Relaxed point defects in SrO (Pm-3m)

Each is one defect in a periodic cell, named by the atoms that it adds and removes. Nearby atoms may have rearranged, and its site needn't be the most stable one. Unless it was free, the lattice is the bulk crystal's, which may come from another functional.

One Sr vacancy (O26Sr25, charge -2), relaxed in r2SCAN:
51
Lattice="9.3088 3.1029 0 0 9.3088 -3.1029 3.1029 0 9.3088" pbc="T T T"
Sr 2.612 9.147 -2.751
O 7.45 10.937 -1.742
O 1.345 7.437 -1.637
O 4.478 7.726 -1.589
O 7.632 7.953 -1.574
Sr 9.157 12.046 -0.482
Sr 6.708 3.265 -0.325
Sr 3.515 3.063 -0.159
Sr 3.26 6.227 -0.14
Sr 9.453 8.872 -0.062
Sr 6.455 6.385 0.019
Sr 9.637 5.693 0.17
Sr 6.223 9.469 0.176
Sr 3.054 9.45 0.434
O 1.543 7.613 1.357
O 7.718 10.891 1.412
O 1.542 4.452 1.544
O 4.636 4.729 1.518
O 4.719 7.771 1.508
O 7.712 4.722 1.604
O 7.766 7.798 1.591
O 4.468 1.556 1.678
O 1.473 1.327 1.872
Sr 6.076 3.243 2.852
Sr 3.209 6.437 2.945
Sr 3.012 3.251 3.054
Sr 6.268 6.304 3.059
Sr 9.46 9.106 3.109
Sr 9.288 5.913 3.274
Sr 6.399 9.326 3.379
Sr 3.276 9.622 3.62
O 10.939 11.042 4.351
O 4.626 4.643 4.563
O 4.718 7.709 4.59
O 7.785 7.7 4.643
O 10.872 7.888 4.622
O 7.961 10.861 4.557
O 7.674 4.656 4.665
O 10.838 4.734 4.849
O 4.646 1.545 4.851
Sr 9.338 2.933 5.821
Sr 6.153 3.032 6.026
Sr 12.061 9.788 6.049
Sr 5.926 6.064 6.098
Sr 2.928 3.48 6.229
Sr 9.108 6.173 6.306
Sr 8.902 9.348 6.359
O 4.754 4.462 7.727
O 7.923 4.655 7.755
O 11.064 4.956 7.833
O 4.974 1.474 7.977
